Relaxed surfaces of CaGa2As2 (R-3m)

Miller indices refer to the conventional cell with roughly a = 4.0 Å, c = 24.7 Å. A slab's termination, or an adsorbate's site, needn't be the most stable one. Unless it was free, the lattice is the bulk crystal's, which may come from another functional.

A (10-14) slab (10 As, 5 Ca and 10 Ga atoms), relaxed in r2SCAN+rVV10:
25
Lattice="3.9726 0 0 0 9.4691 0 0 0 28.2332" pbc="T T F"
As 1.986 3.839 8.014
Ga 0 2.391 8.053
Ca 0 6.078 8.142
As 1.986 8.19 8.063
Ga 0 0.043 8.629
Ga 1.986 4.141 10.572
As 0 5.587 11.044
Ca 1.986 7.838 11.046
As 0 0.582 11.161
Ga 1.986 2.004 11.714
Ga 0 5.802 13.541
As 1.986 7.254 14.017
Ca 0 0 14.117
As 1.986 2.215 14.216
Ga 0 3.667 14.692
Ga 1.986 7.465 16.519
As 0 8.887 17.072
Ca 1.986 1.631 17.187
As 0 3.882 17.189
Ga 1.986 5.329 17.661
Ga 0 9.426 19.604
Ca 0 3.391 20.091
As 1.986 1.279 20.17
As 1.986 5.63 20.219
Ga 0 7.078 20.18
